Relaxed surfaces of TaS2 (P63/mmc)

Miller indices refer to the conventional cell with roughly a = 3.3 Å, c = 23.4 Å. A slab's termination, or an adsorbate's site, needn't be the most stable one. Unless it was free, the lattice is the bulk crystal's, which may come from another functional.

A (0001) slab (8 S and 4 Ta atoms), relaxed in RPBE with the first 6 atoms held:
12
Lattice="3.333 0 0 -1.6665 2.8865 0 0 0 35.7746" pbc="T T F"
S 0 1.924 13.362
Ta 0 0 14.921
S 0 1.924 16.48
S 1.667 0.962 19.295
Ta 0 0 20.843
S 0 1.924 22.391
S 0 1.924 5.519
Ta 0 0 7.083
S 1.667 0.962 8.645
S 1.667 0.962 27.176
Ta 0 0 28.753
S 1.667 0.962 30.328

A (0001) slab with N added as an adsorbate (1 N, 24 S and 12 Ta atoms), relaxed in RPBE with the first 27 atoms held:
37
Lattice="0 5.773 0 -4.9996 2.8865 0 0 0 35.7746" pbc="T T F"
S -3.333 1.924 4.269
S 0 1.924 4.269
S -1.667 4.811 4.269
Ta 0 0 5.833
Ta -1.667 2.887 5.833
Ta -3.333 5.773 5.833
S -1.667 0.962 7.395
S -3.333 3.849 7.395
S 0 3.849 7.395
S -3.333 1.924 12.112
S 0 1.924 12.112
S -1.667 4.811 12.112
Ta 0 0 13.671
Ta -1.667 2.887 13.671
Ta -3.333 5.773 13.671
S -3.333 1.924 15.23
S 0 1.924 15.23
S -1.667 4.811 15.23
S -1.667 0.962 18.045
S -3.333 3.849 18.045
S 0 3.849 18.045
Ta 0 0 19.593
Ta -1.667 2.887 19.593
Ta -3.333 5.773 19.593
S -3.333 1.924 21.141
S 0 1.924 21.141
S -1.667 4.811 21.141
S -1.06 1.323 26.013
S -2.718 4.194 26.013
S -4.341 7.115 26.014
Ta -4.386 3.258 27.595
Ta -1.028 3.255 27.578
Ta -2.704 6.119 27.595
S -4.255 7.165 29.165
S -1.155 1.301 29.285
S -2.784 4.122 29.285
N -1.301 3.098 29.704

A (0001) slab with N added as an adsorbate (1 N, 24 S and 12 Ta atoms), relaxed in RPBE with the first 27 atoms held:
37
Lattice="0 5.773 0 -4.9996 2.8865 0 0 0 35.7746" pbc="T T F"
S -3.333 1.924 4.269
S 0 1.924 4.269
S -1.667 4.811 4.269
Ta 0 0 5.833
Ta -1.667 2.887 5.833
Ta -3.333 5.773 5.833
S -1.667 0.962 7.395
S -3.333 3.849 7.395
S 0 3.849 7.395
S -3.333 1.924 12.112
S 0 1.924 12.112
S -1.667 4.811 12.112
Ta 0 0 13.671
Ta -1.667 2.887 13.671
Ta -3.333 5.773 13.671
S -3.333 1.924 15.23
S 0 1.924 15.23
S -1.667 4.811 15.23
S -1.667 0.962 18.045
S -3.333 3.849 18.045
S 0 3.849 18.045
Ta 0 0 19.593
Ta -1.667 2.887 19.593
Ta -3.333 5.773 19.593
S -3.333 1.924 21.141
S 0 1.924 21.141
S -1.667 4.811 21.141
S -1.693 0.978 25.971
S 0 3.818 25.971
S -3.306 3.864 25.971
Ta 0 0 27.495
Ta -1.667 2.887 27.569
Ta -3.333 5.773 27.569
S -1.714 0.989 29.209
S 0 3.794 29.209
S -3.286 3.876 29.209
N 0 0 29.617

A (0001) slab with N added as an adsorbate (1 N, 24 S and 12 Ta atoms), relaxed in RPBE with the first 27 atoms held:
37
Lattice="0 5.773 0 -4.9996 2.8865 0 0 0 35.7746" pbc="T T F"
S -3.333 1.924 4.269
S 0 1.924 4.269
S -1.667 4.811 4.269
Ta 0 0 5.833
Ta -1.667 2.887 5.833
Ta -3.333 5.773 5.833
S -1.667 0.962 7.395
S -3.333 3.849 7.395
S 0 3.849 7.395
S -3.333 1.924 12.112
S 0 1.924 12.112
S -1.667 4.811 12.112
Ta 0 0 13.671
Ta -1.667 2.887 13.671
Ta -3.333 5.773 13.671
S -3.333 1.924 15.23
S 0 1.924 15.23
S -1.667 4.811 15.23
S -1.667 0.962 18.045
S -3.333 3.849 18.045
S 0 3.849 18.045
Ta 0 0 19.593
Ta -1.667 2.887 19.593
Ta -3.333 5.773 19.593
S -3.333 1.924 21.141
S 0 1.924 21.141
S -1.667 4.811 21.141
S -1.602 0.925 25.976
S -0.064 3.811 25.976
S -3.333 3.923 25.976
Ta -0.081 0.047 27.642
N -3.333 1.924 27.647
Ta -1.585 2.933 27.642
Ta -3.333 5.679 27.642
S -1.6 0.924 29.309
S -0.066 3.81 29.309
S -3.333 3.925 29.309

A (0001) slab (24 S and 12 Ta atoms), relaxed in RPBE with the first 27 atoms held:
36
Lattice="0 5.773 0 -4.9996 2.8865 0 0 0 35.7746" pbc="T T F"
S -3.333 1.924 4.269
S 0 1.924 4.269
S -1.667 4.811 4.269
Ta 0 0 5.833
Ta -1.667 2.887 5.833
Ta -3.333 5.773 5.833
S -1.667 0.962 7.395
S -3.333 3.849 7.395
S 0 3.849 7.395
S -3.333 1.924 12.112
S 0 1.924 12.112
S -1.667 4.811 12.112
Ta 0 0 13.671
Ta -1.667 2.887 13.671
Ta -3.333 5.773 13.671
S -3.333 1.924 15.23
S 0 1.924 15.23
S -1.667 4.811 15.23
S -1.667 0.962 18.045
S -3.333 3.849 18.045
S 0 3.849 18.045
Ta 0 0 19.593
Ta -1.667 2.887 19.593
Ta -3.333 5.773 19.593
S -3.333 1.924 21.141
S 0 1.924 21.141
S -1.667 4.811 21.141
S -1.048 1.319 26.032
S -2.715 4.206 26.032
S -4.381 7.092 26.031
Ta -4.381 3.244 27.609
Ta -1.048 3.244 27.606
Ta -2.714 6.13 27.609
S -1.047 1.32 29.183
S -2.714 4.206 29.183
S -4.381 7.092 29.183

A (0001) slab (8 S and 4 Ta atoms), relaxed in r2SCAN with the first 6 atoms held:
12
Lattice="3.333 0 0 -1.6665 2.8865 0 0 0 35.7385" pbc="T T F"
S 1.667 0.962 5.884
Ta 0 0 7.432
S 1.667 0.962 8.984
S 0 1.924 12.139
Ta 0 0 13.666
S 1.667 0.962 15.193
S 0 1.924 18.33
Ta 0 0 19.879
S 0 1.924 21.428
S 1.667 0.962 24.567
Ta 0 0 26.096
S 0 1.924 27.633

A (0001) slab with H added as an adsorbate (1 H, 32 S and 16 Ta atoms), relaxed in r2SCAN with the first 24 atoms held:
49
Lattice="6.6661 0 0 -3.333 5.773 0 0 0 35.7385" pbc="T T F"
S 0 1.924 5.912
S 3.333 1.924 5.912
S -1.667 4.811 5.912
S 1.667 4.811 5.912
Ta 0 0 7.449
Ta 3.333 0 7.449
Ta -1.667 2.887 7.449
Ta 1.667 2.887 7.449
S 1.667 0.962 8.978
S 5 0.962 8.978
S 0 3.849 8.978
S 3.333 3.849 8.978
S 0 1.924 12.106
S 3.333 1.924 12.106
S -1.667 4.811 12.106
S 1.667 4.811 12.106
Ta 0 0 13.65
Ta 3.333 0 13.65
Ta -1.667 2.887 13.65
Ta 1.667 2.887 13.65
S 0 1.924 15.193
S 3.333 1.924 15.193
S -1.667 4.811 15.193
S 1.667 4.811 15.193
S 1.667 0.962 18.329
S 5 0.963 18.33
S 0 3.848 18.33
S 3.333 3.848 18.33
Ta 0 0 19.861
Ta 3.333 0 19.861
Ta -1.667 2.887 19.864
Ta 1.667 2.886 19.861
S 0.001 1.924 21.397
S 3.332 1.924 21.397
S -1.667 4.812 21.397
S 1.667 4.811 21.394
S 5 0.982 24.53
S -0.017 3.839 24.53
S 3.35 3.839 24.53
S 1.667 0.962 24.691
Ta -1.667 2.887 26.097
Ta 1.667 3.015 26.102
Ta 0.112 5.709 26.102
Ta 3.222 5.709 26.102
S 1.667 0.962 27.53
S 5 0.981 27.688
S -0.016 3.839 27.688
S 3.349 3.839 27.688
H 1.667 0.962 28.881

A (0001) slab with Cl added as an adsorbate (1 Cl, 32 S and 16 Ta atoms), relaxed in r2SCAN with the first 24 atoms held:
49
Lattice="6.6661 0 0 -3.333 5.773 0 0 0 35.7385" pbc="T T F"
S 0 1.924 5.912
S 3.333 1.924 5.912
S -1.667 4.811 5.912
S 1.667 4.811 5.912
Ta 0 0 7.449
Ta 3.333 0 7.449
Ta -1.667 2.887 7.449
Ta 1.667 2.887 7.449
S 1.667 0.962 8.978
S 5 0.962 8.978
S 0 3.849 8.978
S 3.333 3.849 8.978
S 0 1.924 12.106
S 3.333 1.924 12.106
S -1.667 4.811 12.106
S 1.667 4.811 12.106
Ta 0 0 13.65
Ta 3.333 0 13.65
Ta -1.667 2.887 13.65
Ta 1.667 2.887 13.65
S 0 1.924 15.193
S 3.333 1.924 15.193
S -1.667 4.811 15.193
S 1.667 4.811 15.193
S 1.667 0.962 18.314
S 5 0.963 18.315
S -0.001 3.848 18.315
S 3.334 3.848 18.315
Ta 0 0 19.845
Ta 3.333 0 19.845
Ta 1.667 2.886 19.845
Ta -1.667 2.887 19.852
S 0.002 1.923 21.383
S 3.331 1.923 21.383
S -1.667 4.813 21.383
S 1.667 4.811 21.378
S 5 0.986 24.483
S -0.021 3.837 24.483
S 3.354 3.837 24.483
S 1.667 0.962 24.682
Ta -1.667 2.887 26.061
Ta 1.667 3.034 26.062
Ta 0.128 5.699 26.062
Ta 3.205 5.699 26.062
S 1.667 0.962 27.431
S 5 0.981 27.65
S -0.016 3.839 27.65
S 3.349 3.839 27.65
Cl 1.667 0.962 29.465

A (0001) slab with Cl added as an adsorbate (1 Cl, 32 S and 16 Ta atoms), relaxed in r2SCAN with the first 24 atoms held:
49
Lattice="6.6661 0 0 -3.333 5.773 0 0 0 35.7385" pbc="T T F"
S 1.667 0.962 5.884
S 5 0.962 5.884
S 0 3.849 5.884
S 3.333 3.849 5.884
Ta 0 0 7.432
Ta 3.333 0 7.432
Ta -1.667 2.887 7.432
Ta 1.667 2.887 7.432
S 1.667 0.962 8.984
S 5 0.962 8.984
S 0 3.849 8.984
S 3.333 3.849 8.984
S 0 1.924 12.139
S 3.333 1.924 12.139
S -1.667 4.811 12.139
S 1.667 4.811 12.139
Ta 0 0 13.666
Ta 3.333 0 13.666
Ta -1.667 2.887 13.666
Ta 1.667 2.887 13.666
S 1.667 0.962 15.193
S 5 0.962 15.193
S 0 3.849 15.193
S 3.333 3.849 15.193
S 3.324 1.912 18.313
S -1.665 4.819 18.309
S 1.644 4.821 18.313
S -0.011 1.925 18.367
Ta 1.707 2.918 19.876
Ta 4.939 2.922 19.876
Ta 3.327 5.714 19.876
Ta -0.015 5.772 19.872
S -0.011 1.925 21.385
S 3.324 1.91 21.433
S -1.664 4.82 21.438
S 1.643 4.821 21.433
S 1.666 0.952 24.542
S 4.973 0.952 24.542
S -0.013 3.861 24.542
S 3.319 3.845 24.613
Ta -0.013 0.068 26.098
Ta -1.618 2.849 26.1
Ta 1.592 2.849 26.1
Ta -0.014 5.77 26.097
S -0.014 1.92 27.634
S 3.32 1.926 27.62
S -1.684 4.806 27.619
S 1.657 4.806 27.619
Cl -0.019 1.91 29.839

A (0001) slab with N added as an adsorbate (1 N, 32 S and 16 Ta atoms), relaxed in r2SCAN with the first 24 atoms held:
49
Lattice="6.6661 0 0 -3.333 5.773 0 0 0 35.7385" pbc="T T F"
S 0 1.924 5.912
S 3.333 1.924 5.912
S -1.667 4.811 5.912
S 1.667 4.811 5.912
Ta 0 0 7.449
Ta 3.333 0 7.449
Ta -1.667 2.887 7.449
Ta 1.667 2.887 7.449
S 1.667 0.962 8.978
S 5 0.962 8.978
S 0 3.849 8.978
S 3.333 3.849 8.978
S 0 1.924 12.106
S 3.333 1.924 12.106
S -1.667 4.811 12.106
S 1.667 4.811 12.106
Ta 0 0 13.65
Ta 3.333 0 13.65
Ta -1.667 2.887 13.65
Ta 1.667 2.887 13.65
S 0 1.924 15.193
S 3.333 1.924 15.193
S -1.667 4.811 15.193
S 1.667 4.811 15.193
S 1.641 0.947 18.322
S 4.974 0.947 18.322
S -0.026 3.834 18.322
S 3.308 3.834 18.322
Ta 1.64 2.871 19.854
Ta 4.974 2.871 19.855
Ta -0.026 5.758 19.856
Ta 3.307 5.758 19.855
S -0.026 1.91 21.389
S 3.307 1.909 21.389
S -1.692 4.796 21.389
S 1.64 4.796 21.389
S 3.26 3.806 24.535
S 1.627 0.962 24.591
S 4.989 0.956 24.56
S -0.02 3.815 24.591
Ta 4.906 2.896 26.111
Ta 3.295 5.687 26.111
Ta -0.019 5.762 26.087
Ta 1.689 2.9 26.151
S 5.125 1.035 27.648
S 3.281 3.819 27.724
S 1.592 0.827 27.783
S -0.154 3.852 27.783
N -0.251 5.628 28.177

A (0001) slab with N added as an adsorbate (1 N, 32 S and 16 Ta atoms), relaxed in r2SCAN with the first 24 atoms held:
49
Lattice="6.6661 0 0 -3.333 5.773 0 0 0 35.7385" pbc="T T F"
S 0 1.924 5.912
S 3.333 1.924 5.912
S -1.667 4.811 5.912
S 1.667 4.811 5.912
Ta 0 0 7.449
Ta 3.333 0 7.449
Ta -1.667 2.887 7.449
Ta 1.667 2.887 7.449
S 1.667 0.962 8.978
S 5 0.962 8.978
S 0 3.849 8.978
S 3.333 3.849 8.978
S 0 1.924 12.106
S 3.333 1.924 12.106
S -1.667 4.811 12.106
S 1.667 4.811 12.106
Ta 0 0 13.65
Ta 3.333 0 13.65
Ta -1.667 2.887 13.65
Ta 1.667 2.887 13.65
S 0 1.924 15.193
S 3.333 1.924 15.193
S -1.667 4.811 15.193
S 1.667 4.811 15.193
S 1.672 0.966 18.329
S 5.006 0.966 18.33
S 0.006 3.852 18.33
S 3.339 3.852 18.33
Ta 0.006 0.003 19.864
Ta 3.339 0.003 19.863
Ta -1.661 2.89 19.863
Ta 1.672 2.89 19.863
S 0.006 1.927 21.397
S 3.339 1.927 21.397
S -1.661 4.815 21.397
S 1.672 4.814 21.396
S -0.005 3.846 24.541
S 4.958 0.943 24.583
S 1.671 0.965 24.603
S 3.296 3.822 24.583
Ta -1.646 2.898 26.121
Ta 1.584 2.91 26.141
Ta -0.02 5.69 26.141
Ta 3.316 5.763 26.1
S 4.9 1.024 27.69
S 3.337 3.732 27.69
S -0.03 3.832 27.731
S 1.629 0.941 27.833
N 0.142 0.082 28.188

A (0001) slab with N added as an adsorbate (1 N, 32 S and 16 Ta atoms), relaxed in r2SCAN with the first 24 atoms held:
49
Lattice="6.6661 0 0 -3.333 5.773 0 0 0 35.7385" pbc="T T F"
S 0 1.924 5.912
S 3.333 1.924 5.912
S -1.667 4.811 5.912
S 1.667 4.811 5.912
Ta 0 0 7.449
Ta 3.333 0 7.449
Ta -1.667 2.887 7.449
Ta 1.667 2.887 7.449
S 1.667 0.962 8.978
S 5 0.962 8.978
S 0 3.849 8.978
S 3.333 3.849 8.978
S 0 1.924 12.106
S 3.333 1.924 12.106
S -1.667 4.811 12.106
S 1.667 4.811 12.106
Ta 0 0 13.65
Ta 3.333 0 13.65
Ta -1.667 2.887 13.65
Ta 1.667 2.887 13.65
S 0 1.924 15.193
S 3.333 1.924 15.193
S -1.667 4.811 15.193
S 1.667 4.811 15.193
S 1.667 0.967 18.34
S 5 0.967 18.34
S 0 3.853 18.34
S 3.334 3.853 18.34
Ta 0 0.004 19.871
Ta 3.334 0.004 19.872
Ta -1.666 2.891 19.875
Ta 1.667 2.891 19.872
S 0.002 1.928 21.407
S 3.333 1.928 21.408
S -1.666 4.817 21.408
S 1.667 4.815 21.406
S 4.999 0.984 24.548
S -0.016 3.845 24.548
S 3.346 3.846 24.549
S 1.665 0.967 24.712
Ta -1.668 2.891 26.13
Ta 1.665 3.002 26.132
Ta 0.095 5.722 26.131
Ta 3.237 5.724 26.132
S 1.669 0.966 27.596
S 4.999 0.985 27.703
S -0.017 3.844 27.703
S 3.348 3.845 27.703
N 1.672 0.961 29.11

A (0001) slab with N added as an adsorbate (1 N, 32 S and 16 Ta atoms), relaxed in r2SCAN with the first 24 atoms held:
49
Lattice="6.6661 0 0 -3.333 5.773 0 0 0 35.7385" pbc="T T F"
S 0 1.924 5.912
S 3.333 1.924 5.912
S -1.667 4.811 5.912
S 1.667 4.811 5.912
Ta 0 0 7.449
Ta 3.333 0 7.449
Ta -1.667 2.887 7.449
Ta 1.667 2.887 7.449
S 1.667 0.962 8.978
S 5 0.962 8.978
S 0 3.849 8.978
S 3.333 3.849 8.978
S 0 1.924 12.106
S 3.333 1.924 12.106
S -1.667 4.811 12.106
S 1.667 4.811 12.106
Ta 0 0 13.65
Ta 3.333 0 13.65
Ta -1.667 2.887 13.65
Ta 1.667 2.887 13.65
S 0 1.924 15.193
S 3.333 1.924 15.193
S -1.667 4.811 15.193
S 1.667 4.811 15.193
S 1.666 0.962 18.338
S 5 0.962 18.338
S 0 3.848 18.338
S 3.333 3.849 18.336
Ta 3.333 0 19.869
Ta -1.667 2.887 19.872
Ta 1.667 2.887 19.872
Ta -3.333 5.772 19.872
S 0 1.924 21.407
S 3.333 1.923 21.404
S -1.665 4.811 21.404
S 1.665 4.811 21.404
S 1.729 0.926 24.583
S 4.938 0.926 24.583
S 3.333 3.849 24.559
S 0 3.92 24.583
Ta 3.333 0 26.17
N 0 1.924 26.189
Ta 1.726 2.921 26.174
Ta 4.941 2.921 26.174
Ta 3.333 5.705 26.174
S 1.734 0.923 27.762
S 4.932 0.923 27.762
S 3.333 3.849 27.789
S 0 3.926 27.762
